Relaxed structures from a DFT study of Al on Ga's site in GaN (P63mc)

They can include metastable forms and reference structures, such as a clean host or a free molecule. Learned potentials proposed many of the starting structures, and made any amorphous part.

A periodic cell (1 Al, 77 Ga and 78 N atoms), relaxed in HSE06:
156
Lattice="11.1469 -2.7582 5.178 -1.5924 -8.2745 10.356 6.3697 -5.5163 -10.356" pbc="T T T"
N 7.961 -6.436 -8.405
Ga 6.37 -7.357 -7.769
N 6.37 -7.357 -5.815
N 9.557 -7.354 -5.815
N 12.748 -7.354 -5.814
N 4.78 -4.595 -5.823
Ga 6.368 -9.196 -5.177
Ga 4.778 -6.434 -5.183
Ga 7.962 -6.435 -5.182
Ga 11.151 -6.436 -5.179
N 6.366 -9.197 -3.222
N 9.553 -9.195 -3.226
N 12.739 -9.195 -3.225
N 15.924 -9.194 -3.226
N 4.777 -6.435 -3.228
N 7.961 -6.436 -3.227
N 11.147 -6.436 -3.226
N 3.185 -3.677 -3.228
N 6.369 -3.678 -3.227
Ga 4.776 -10.119 -2.581
Ga 7.961 -10.114 -2.59
Ga 11.146 -10.114 -2.59
Ga 14.332 -10.113 -2.59
Ga 6.368 -7.356 -2.591
Ga 9.554 -7.355 -2.591
Ga 12.741 -7.355 -2.591
Ga 15.931 -7.351 -2.601
Ga 4.776 -4.597 -2.591
Ga 7.961 -4.598 -2.59
N 6.33 -12.849 -0.621
N 4.777 -10.159 -0.62
N 7.961 -10.113 -0.637
N 11.146 -10.114 -0.637
N 14.332 -10.114 -0.636
N 3.188 -7.362 -0.637
N 6.366 -7.361 -0.637
N 9.554 -7.355 -0.637
N 12.74 -7.355 -0.637
N 4.776 -4.597 -0.637
N 7.961 -4.599 -0.636
N 11.146 -4.596 -0.635
N 3.18 -1.833 -0.637
Al 4.777 -11.953 -0.005
Ga 7.95 -11.953 -0.002
Ga 11.142 -11.953 -0.002
Ga 14.332 -11.953 0.001
Ga 3.19 -9.204 -0.002
Ga 6.363 -9.203 -0.003
Ga 9.553 -9.195 -0.001
Ga 12.739 -9.195 -0.001
Ga 4.776 -6.437 -0.001
Ga 7.96 -6.439 -0.001
Ga 11.147 -6.436 -0.002
Ga 14.333 -6.436 -0.004
Ga 3.183 -3.675 -0.001
Ga 6.369 -3.678 -0.001
Ga 9.553 -3.677 0.001
Ga 1.587 -0.911 -0.002
N 4.777 -11.953 1.899
N 9.555 -14.711 1.953
N 7.961 -11.953 1.951
N 11.146 -11.953 1.952
N 14.333 -11.955 1.956
N 3.184 -9.195 1.952
N 6.369 -9.194 1.951
N 9.554 -9.194 1.952
N 12.74 -9.195 1.952
N 1.592 -6.437 1.952
N 4.776 -6.436 1.952
N 7.961 -6.436 1.952
N 11.147 -6.436 1.952
N 3.184 -3.678 1.952
N 6.369 -3.678 1.952
N 9.554 -3.675 1.956
Ga 6.362 -12.868 2.576
Ga 9.553 -12.872 2.587
Ga 12.738 -12.872 2.588
Ga 4.777 -10.121 2.577
Ga 7.962 -10.113 2.586
Ga 11.147 -10.114 2.588
Ga 14.333 -10.115 2.587
Ga 3.185 -7.357 2.588
Ga 6.369 -7.356 2.587
Ga 9.554 -7.355 2.588
Ga 12.74 -7.356 2.587
Ga 1.592 -4.598 2.589
Ga 4.777 -4.597 2.588
Ga 7.962 -4.596 2.588
Ga 11.147 -4.598 2.588
Ga 3.184 -1.838 2.587
Ga 6.371 -1.839 2.589
N 6.367 -12.87 4.533
N 9.555 -12.872 4.541
N 12.739 -12.871 4.541
N 1.591 -10.113 4.541
N 4.778 -10.116 4.533
N 7.962 -10.113 4.54
N 11.148 -10.114 4.541
N 3.185 -7.355 4.542
N 6.371 -7.353 4.541
N 9.555 -7.355 4.541
N 12.74 -7.357 4.541
N 1.592 -4.598 4.543
N 4.779 -4.596 4.542
N 7.967 -4.591 4.542
N 11.148 -4.598 4.541
N 14.372 -15.607 4.558
Ga 12.751 -14.71 5.176
Ga 4.777 -11.952 5.176
Ga 7.96 -11.953 5.173
Ga 11.147 -11.953 5.177
Ga 3.186 -9.196 5.174
Ga 6.369 -9.194 5.173
Ga 9.555 -9.194 5.176
Ga 12.741 -9.197 5.176
Ga 1.591 -6.437 5.179
Ga 4.777 -6.436 5.177
Ga 7.964 -6.433 5.177
Ga 11.148 -6.436 5.177
Ga 3.185 -3.678 5.177
Ga 6.372 -3.677 5.177
Ga 9.561 -3.669 5.176
N 12.74 -14.71 7.13
N 7.96 -11.954 7.128
N 11.145 -11.953 7.13
N 3.185 -9.195 7.128
N 6.368 -9.194 7.128
N 9.553 -9.195 7.13
N 1.588 -6.438 7.134
N 4.775 -6.437 7.131
N 7.961 -6.436 7.13
N 11.147 -6.437 7.13
Ga 9.553 -12.871 7.766
Ga 12.738 -12.871 7.765
Ga 1.592 -10.113 7.765
Ga 4.777 -10.113 7.766
Ga 7.961 -10.114 7.764
Ga 11.146 -10.114 7.765
Ga -0.006 -7.353 7.775
Ga 3.183 -7.356 7.766
Ga 6.369 -7.356 7.766
Ga 9.554 -7.356 7.765
N 4.776 -10.113 9.72
N 7.961 -10.114 9.718
N 11.147 -10.113 9.719
N 3.177 -7.355 9.72
N 6.368 -7.356 9.721
N 9.554 -7.356 9.719
Ga 11.146 -11.951 10.357
Ga 3.183 -9.194 10.355
Ga 6.37 -9.195 10.357
Ga 9.553 -9.195 10.354
N 11.146 -11.949 12.312
N 6.372 -9.196 12.312
N 9.554 -9.195 12.305
Ga 7.966 -10.111 12.953

The perfect supercell (78 Ga and 78 N atoms), relaxed in DD-r2SCAN (18.4% exact exchange):
156
Lattice="11.0986 -2.7462 5.1569 -1.5855 -8.2385 10.3138 6.342 -5.4924 -10.3138" pbc="T T T"
N 7.927 -6.408 -8.369
Ga 6.341 -7.323 -7.736
N 6.342 -7.323 -5.791
N 9.513 -7.323 -5.791
N 12.684 -7.323 -5.791
N 4.756 -4.577 -5.791
Ga 6.341 -9.154 -5.157
Ga 4.756 -6.408 -5.157
Ga 7.927 -6.408 -5.157
Ga 11.098 -6.408 -5.157
N 6.341 -9.154 -3.212
N 9.512 -9.154 -3.212
N 12.683 -9.154 -3.212
N 15.854 -9.154 -3.212
N 4.756 -6.408 -3.212
N 7.927 -6.408 -3.212
N 11.098 -6.408 -3.212
N 3.17 -3.662 -3.212
N 6.341 -3.662 -3.212
Ga 4.756 -10.069 -2.579
Ga 7.927 -10.069 -2.579
Ga 11.098 -10.069 -2.579
Ga 14.269 -10.069 -2.579
Ga 6.341 -7.323 -2.579
Ga 9.512 -7.323 -2.579
Ga 12.683 -7.323 -2.579
Ga 15.854 -7.323 -2.579
Ga 4.756 -4.577 -2.579
Ga 7.927 -4.577 -2.579
N 6.342 -12.815 -0.634
N 4.756 -10.069 -0.634
N 7.927 -10.069 -0.634
N 11.098 -10.069 -0.634
N 14.269 -10.069 -0.634
N 3.171 -7.323 -0.634
N 6.342 -7.323 -0.634
N 9.513 -7.323 -0.634
N 12.684 -7.323 -0.634
N 4.756 -4.577 -0.634
N 7.927 -4.577 -0.634
N 11.098 -4.577 -0.634
N 3.171 -1.83 -0.634
Ga 4.756 -11.9 -0.001
Ga 7.927 -11.9 -0.001
Ga 11.098 -11.9 0
Ga 14.269 -11.9 0
Ga 3.171 -9.154 -0.001
Ga 6.342 -9.154 0
Ga 9.513 -9.154 0
Ga 12.684 -9.154 0
Ga 4.756 -6.408 0
Ga 7.927 -6.408 0
Ga 11.098 -6.408 0
Ga 14.269 -6.408 0
Ga 3.171 -3.662 -0.001
Ga 6.342 -3.661 0
Ga 9.513 -3.661 0
Ga 1.585 -0.915 -0.001
N 9.512 -14.646 1.945
N 4.756 -11.9 1.944
N 7.927 -11.9 1.945
N 11.098 -11.9 1.945
N 14.269 -11.9 1.945
N 3.17 -9.154 1.944
N 6.341 -9.154 1.945
N 9.512 -9.154 1.945
N 12.683 -9.154 1.945
N 1.585 -6.408 1.944
N 4.756 -6.408 1.945
N 7.927 -6.408 1.945
N 11.098 -6.408 1.945
N 3.17 -3.662 1.945
N 6.341 -3.662 1.945
N 9.512 -3.662 1.945
Ga 6.341 -12.815 2.578
Ga 9.513 -12.815 2.578
Ga 12.683 -12.815 2.578
Ga 4.756 -10.069 2.578
Ga 7.927 -10.069 2.578
Ga 11.098 -10.069 2.578
Ga 14.269 -10.069 2.578
Ga 3.17 -7.323 2.578
Ga 6.341 -7.323 2.578
Ga 9.512 -7.323 2.578
Ga 12.683 -7.323 2.578
Ga 1.585 -4.577 2.578
Ga 4.756 -4.577 2.578
Ga 7.927 -4.577 2.578
Ga 11.098 -4.577 2.578
Ga 3.17 -1.831 2.578
Ga 6.342 -1.831 2.578
N 14.269 -15.561 4.523
N 6.342 -12.815 4.523
N 9.513 -12.815 4.523
N 12.684 -12.815 4.523
N 1.585 -10.069 4.523
N 4.756 -10.069 4.523
N 7.927 -10.069 4.523
N 11.098 -10.069 4.523
N 3.171 -7.323 4.523
N 6.342 -7.323 4.523
N 9.513 -7.323 4.523
N 12.684 -7.323 4.523
N 1.585 -4.577 4.523
N 4.756 -4.577 4.523
N 7.927 -4.577 4.523
N 11.098 -4.577 4.523
Ga 12.684 -14.646 5.156
Ga 4.756 -11.9 5.156
Ga 7.927 -11.9 5.156
Ga 11.098 -11.9 5.156
Ga 3.171 -9.154 5.156
Ga 6.342 -9.154 5.156
Ga 9.513 -9.154 5.156
Ga 12.684 -9.154 5.156
Ga 1.585 -6.408 5.157
Ga 4.756 -6.408 5.156
Ga 7.927 -6.408 5.156
Ga 11.098 -6.408 5.156
Ga 3.171 -3.662 5.156
Ga 6.342 -3.662 5.156
Ga 9.512 -3.661 5.156
N 12.683 -14.646 7.101
N 7.927 -11.9 7.102
N 11.098 -11.9 7.101
N 3.17 -9.154 7.102
N 6.341 -9.154 7.101
N 9.512 -9.154 7.101
N 1.585 -6.408 7.102
N 4.756 -6.408 7.102
N 7.927 -6.408 7.101
N 11.098 -6.408 7.101
Ga 9.512 -12.815 7.735
Ga 12.683 -12.815 7.735
Ga 1.585 -10.069 7.735
Ga 4.756 -10.069 7.735
Ga 7.927 -10.069 7.735
Ga 11.098 -10.069 7.735
Ga -0.001 -7.323 7.735
Ga 3.17 -7.323 7.735
Ga 6.341 -7.323 7.735
Ga 9.512 -7.323 7.735
N 4.756 -10.069 9.68
N 7.927 -10.069 9.68
N 11.098 -10.069 9.68
N 3.171 -7.323 9.68
N 6.342 -7.323 9.68
N 9.513 -7.323 9.68
Ga 11.098 -11.9 10.313
Ga 3.171 -9.154 10.313
Ga 6.342 -9.154 10.313
Ga 9.513 -9.154 10.313
N 11.098 -11.9 12.258
N 6.341 -9.154 12.258
N 9.512 -9.154 12.258
Ga 7.927 -10.069 12.892

A periodic cell (1 Al, 77 Ga and 78 N atoms), relaxed in DD-r2SCAN (18.4% exact exchange):
156
Lattice="11.0986 -2.7462 5.1569 -1.5855 -8.2385 10.3138 6.342 -5.4924 -10.3138" pbc="T T T"
N 7.927 -6.408 -8.37
Ga 6.342 -7.324 -7.736
N 6.343 -7.324 -5.79
N 9.515 -7.322 -5.79
N 12.691 -7.322 -5.79
N 4.759 -4.575 -5.798
Ga 6.34 -9.155 -5.155
Ga 4.757 -6.406 -5.16
Ga 7.928 -6.406 -5.16
Ga 11.102 -6.407 -5.157
N 6.338 -9.156 -3.208
N 9.512 -9.154 -3.212
N 12.684 -9.154 -3.212
N 15.855 -9.154 -3.212
N 4.756 -6.407 -3.214
N 7.926 -6.408 -3.214
N 11.099 -6.408 -3.212
N 3.171 -3.661 -3.214
N 6.341 -3.661 -3.213
Ga 4.756 -10.075 -2.57
Ga 7.927 -10.069 -2.578
Ga 11.098 -10.069 -2.579
Ga 14.27 -10.069 -2.578
Ga 6.341 -7.323 -2.58
Ga 9.512 -7.323 -2.58
Ga 12.685 -7.323 -2.579
Ga 15.862 -7.319 -2.589
Ga 4.756 -4.576 -2.579
Ga 7.927 -4.577 -2.578
N 6.303 -12.793 -0.618
N 4.756 -10.113 -0.618
N 7.927 -10.069 -0.634
N 11.098 -10.069 -0.634
N 14.27 -10.07 -0.633
N 3.174 -7.329 -0.634
N 6.339 -7.329 -0.634
N 9.512 -7.323 -0.634
N 12.684 -7.323 -0.634
N 4.755 -4.576 -0.634
N 7.926 -4.578 -0.633
N 11.098 -4.576 -0.632
N 3.167 -1.825 -0.634
Al 4.756 -11.9 -0.004
Ga 7.916 -11.9 -0.001
Ga 11.094 -11.9 -0.001
Ga 14.269 -11.901 0.002
Ga 3.176 -9.163 -0.001
Ga 6.336 -9.162 -0.002
Ga 9.512 -9.154 -0.001
Ga 12.684 -9.154 0
Ga 4.756 -6.408 0
Ga 7.925 -6.411 0
Ga 11.098 -6.408 -0.001
Ga 14.271 -6.408 -0.003
Ga 3.169 -3.659 0
Ga 6.341 -3.662 0
Ga 9.512 -3.661 0.002
Ga 1.58 -0.906 -0.001
N 9.513 -14.647 1.945
N 4.756 -11.9 1.893
N 7.926 -11.9 1.944
N 11.097 -11.901 1.944
N 14.271 -11.902 1.949
N 3.17 -9.154 1.944
N 6.341 -9.154 1.944
N 9.513 -9.154 1.944
N 12.684 -9.155 1.945
N 1.585 -6.408 1.945
N 4.756 -6.408 1.945
N 7.927 -6.407 1.945
N 11.098 -6.408 1.944
N 3.17 -3.661 1.945
N 6.341 -3.662 1.945
N 9.513 -3.659 1.949
Ga 6.335 -12.812 2.568
Ga 9.511 -12.815 2.578
Ga 12.683 -12.815 2.579
Ga 4.756 -10.077 2.568
Ga 7.927 -10.069 2.577
Ga 11.098 -10.069 2.578
Ga 14.27 -10.07 2.578
Ga 3.171 -7.324 2.578
Ga 6.341 -7.323 2.578
Ga 9.513 -7.323 2.578
Ga 12.684 -7.323 2.577
Ga 1.585 -4.578 2.579
Ga 4.756 -4.576 2.578
Ga 7.927 -4.576 2.579
Ga 11.098 -4.577 2.579
Ga 3.17 -1.83 2.578
Ga 6.343 -1.831 2.579
N 14.308 -15.54 4.539
N 6.339 -12.814 4.515
N 9.513 -12.815 4.523
N 12.684 -12.815 4.523
N 1.584 -10.068 4.523
N 4.757 -10.072 4.515
N 7.928 -10.069 4.522
N 11.099 -10.069 4.523
N 3.171 -7.322 4.524
N 6.343 -7.321 4.523
N 9.513 -7.322 4.523
N 12.685 -7.324 4.523
N 1.585 -4.577 4.525
N 4.758 -4.576 4.524
N 7.932 -4.571 4.524
N 11.099 -4.577 4.523
Ga 12.695 -14.646 5.156
Ga 4.757 -11.9 5.156
Ga 7.926 -11.901 5.153
Ga 11.099 -11.9 5.157
Ga 3.172 -9.155 5.154
Ga 6.341 -9.154 5.153
Ga 9.513 -9.154 5.156
Ga 12.686 -9.157 5.156
Ga 1.584 -6.409 5.159
Ga 4.756 -6.407 5.157
Ga 7.929 -6.405 5.157
Ga 11.099 -6.408 5.157
Ga 3.171 -3.661 5.157
Ga 6.344 -3.661 5.157
Ga 9.518 -3.653 5.156
N 12.684 -14.646 7.101
N 7.926 -11.901 7.1
N 11.097 -11.9 7.102
N 3.171 -9.155 7.1
N 6.34 -9.154 7.099
N 9.512 -9.154 7.101
N 1.581 -6.409 7.106
N 4.755 -6.408 7.103
N 7.926 -6.407 7.102
N 11.098 -6.409 7.102
Ga 9.512 -12.815 7.735
Ga 12.683 -12.815 7.735
Ga 1.585 -10.068 7.734
Ga 4.756 -10.069 7.735
Ga 7.926 -10.07 7.733
Ga 11.098 -10.069 7.735
Ga -0.005 -7.321 7.744
Ga 3.169 -7.324 7.735
Ga 6.341 -7.323 7.735
Ga 9.512 -7.323 7.735
N 4.756 -10.068 9.681
N 7.926 -10.07 9.679
N 11.098 -10.069 9.68
N 3.163 -7.322 9.68
N 6.34 -7.323 9.682
N 9.512 -7.323 9.68
Ga 11.098 -11.899 10.316
Ga 3.169 -9.153 10.314
Ga 6.342 -9.155 10.316
Ga 9.512 -9.154 10.313
N 11.097 -11.897 12.262
N 6.344 -9.155 12.263
N 9.512 -9.154 12.255
Ga 7.931 -10.067 12.901

A periodic cell (1 Al, 77 Ga and 78 N atoms), relaxed in r2SCAN:
156
Lattice="11.1433 -2.7573 5.1844 -1.5919 -8.2718 10.3687 6.3676 -5.5145 -10.3687" pbc="T T T"
N 7.959 -6.433 -8.415
Ga 6.368 -7.353 -7.776
N 6.368 -7.354 -5.822
N 9.554 -7.351 -5.822
N 12.743 -7.351 -5.821
N 4.779 -4.593 -5.83
Ga 6.366 -9.192 -5.181
Ga 4.776 -6.432 -5.187
Ga 7.96 -6.432 -5.187
Ga 11.147 -6.433 -5.184
N 6.364 -9.193 -3.226
N 9.55 -9.191 -3.23
N 12.735 -9.191 -3.23
N 15.919 -9.191 -3.23
N 4.775 -6.433 -3.232
N 7.958 -6.434 -3.232
N 11.143 -6.434 -3.23
N 3.183 -3.676 -3.232
N 6.367 -3.676 -3.231
Ga 4.775 -10.115 -2.582
Ga 7.959 -10.11 -2.591
Ga 11.143 -10.11 -2.591
Ga 14.328 -10.109 -2.591
Ga 6.366 -7.353 -2.592
Ga 9.551 -7.352 -2.592
Ga 12.736 -7.352 -2.592
Ga 15.926 -7.348 -2.602
Ga 4.775 -4.595 -2.592
Ga 7.959 -4.596 -2.591
N 6.327 -12.844 -0.622
N 4.775 -10.156 -0.622
N 7.959 -10.11 -0.638
N 11.143 -10.11 -0.638
N 14.327 -10.11 -0.637
N 3.187 -7.359 -0.638
N 6.364 -7.358 -0.638
N 9.551 -7.352 -0.639
N 12.736 -7.353 -0.638
N 4.774 -4.595 -0.638
N 7.958 -4.597 -0.637
N 11.143 -4.594 -0.637
N 3.18 -1.833 -0.638
Al 4.775 -11.948 -0.004
Ga 7.948 -11.949 -0.001
Ga 11.139 -11.949 0
Ga 14.327 -11.949 0.003
Ga 3.189 -9.2 0
Ga 6.361 -9.199 -0.001
Ga 9.55 -9.191 0
Ga 12.735 -9.191 0.001
Ga 4.775 -6.434 0.001
Ga 7.957 -6.437 0.001
Ga 11.143 -6.434 0
Ga 14.328 -6.434 -0.002
Ga 3.182 -3.674 0.001
Ga 6.366 -3.676 0.001
Ga 9.55 -3.676 0.003
Ga 1.587 -0.91 -0.001
N 4.775 -11.948 1.9
N 9.552 -14.706 1.955
N 14.329 -11.95 1.958
N 7.958 -11.948 1.953
N 11.142 -11.949 1.954
N 3.183 -9.192 1.954
N 6.366 -9.191 1.953
N 9.551 -9.191 1.954
N 12.735 -9.192 1.954
N 1.592 -6.434 1.954
N 4.775 -6.433 1.954
N 7.959 -6.433 1.954
N 11.143 -6.434 1.954
N 3.183 -3.676 1.955
N 6.367 -3.676 1.954
N 9.551 -3.674 1.958
Ga 6.36 -12.863 2.583
Ga 9.549 -12.867 2.592
Ga 12.734 -12.867 2.593
Ga 4.775 -10.118 2.582
Ga 7.959 -10.109 2.591
Ga 11.143 -10.11 2.593
Ga 14.328 -10.111 2.593
Ga 3.184 -7.354 2.593
Ga 6.367 -7.353 2.592
Ga 9.551 -7.352 2.593
Ga 12.735 -7.353 2.592
Ga 1.591 -4.596 2.594
Ga 4.775 -4.595 2.593
Ga 7.959 -4.594 2.593
Ga 11.143 -4.596 2.594
Ga 3.183 -1.837 2.593
Ga 6.368 -1.838 2.594
N 6.365 -12.865 4.539
N 9.551 -12.867 4.546
N 12.735 -12.867 4.546
N 1.591 -10.109 4.546
N 4.776 -10.112 4.539
N 7.96 -10.109 4.545
N 11.144 -10.11 4.546
N 3.184 -7.352 4.547
N 6.369 -7.35 4.546
N 9.552 -7.352 4.546
N 12.736 -7.354 4.546
N 1.591 -4.596 4.548
N 4.777 -4.594 4.547
N 7.964 -4.589 4.547
N 11.144 -4.595 4.546
N 14.367 -15.601 4.563
Ga 12.746 -14.706 5.184
Ga 4.776 -11.948 5.185
Ga 7.958 -11.949 5.182
Ga 11.143 -11.949 5.185
Ga 3.185 -9.192 5.182
Ga 6.367 -9.191 5.182
Ga 9.551 -9.191 5.185
Ga 12.737 -9.194 5.185
Ga 1.59 -6.435 5.188
Ga 4.776 -6.433 5.185
Ga 7.961 -6.431 5.185
Ga 11.144 -6.434 5.185
Ga 3.184 -3.676 5.185
Ga 6.369 -3.675 5.186
Ga 9.556 -3.667 5.184
N 12.736 -14.705 7.138
N 7.958 -11.949 7.136
N 11.142 -11.948 7.138
N 3.184 -9.192 7.137
N 6.366 -9.191 7.136
N 9.55 -9.191 7.138
N 1.588 -6.435 7.143
N 4.774 -6.434 7.139
N 7.958 -6.433 7.139
N 11.143 -6.435 7.139
Ga 9.55 -12.867 7.778
Ga 12.734 -12.867 7.777
Ga 1.591 -10.109 7.776
Ga 4.775 -10.109 7.777
Ga 7.958 -10.11 7.776
Ga 11.143 -10.11 7.777
Ga -0.005 -7.35 7.787
Ga 3.182 -7.353 7.777
Ga 6.367 -7.353 7.777
Ga 9.55 -7.353 7.777
N 4.775 -10.109 9.731
N 7.958 -10.11 9.73
N 11.143 -10.109 9.73
N 3.176 -7.352 9.731
N 6.366 -7.353 9.732
N 9.55 -7.353 9.73
Ga 11.143 -11.947 10.372
Ga 3.182 -9.19 10.37
Ga 6.368 -9.192 10.372
Ga 9.55 -9.191 10.369
N 11.142 -11.945 12.327
N 6.37 -9.192 12.327
N 9.55 -9.191 12.32
Ga 7.963 -10.108 12.971
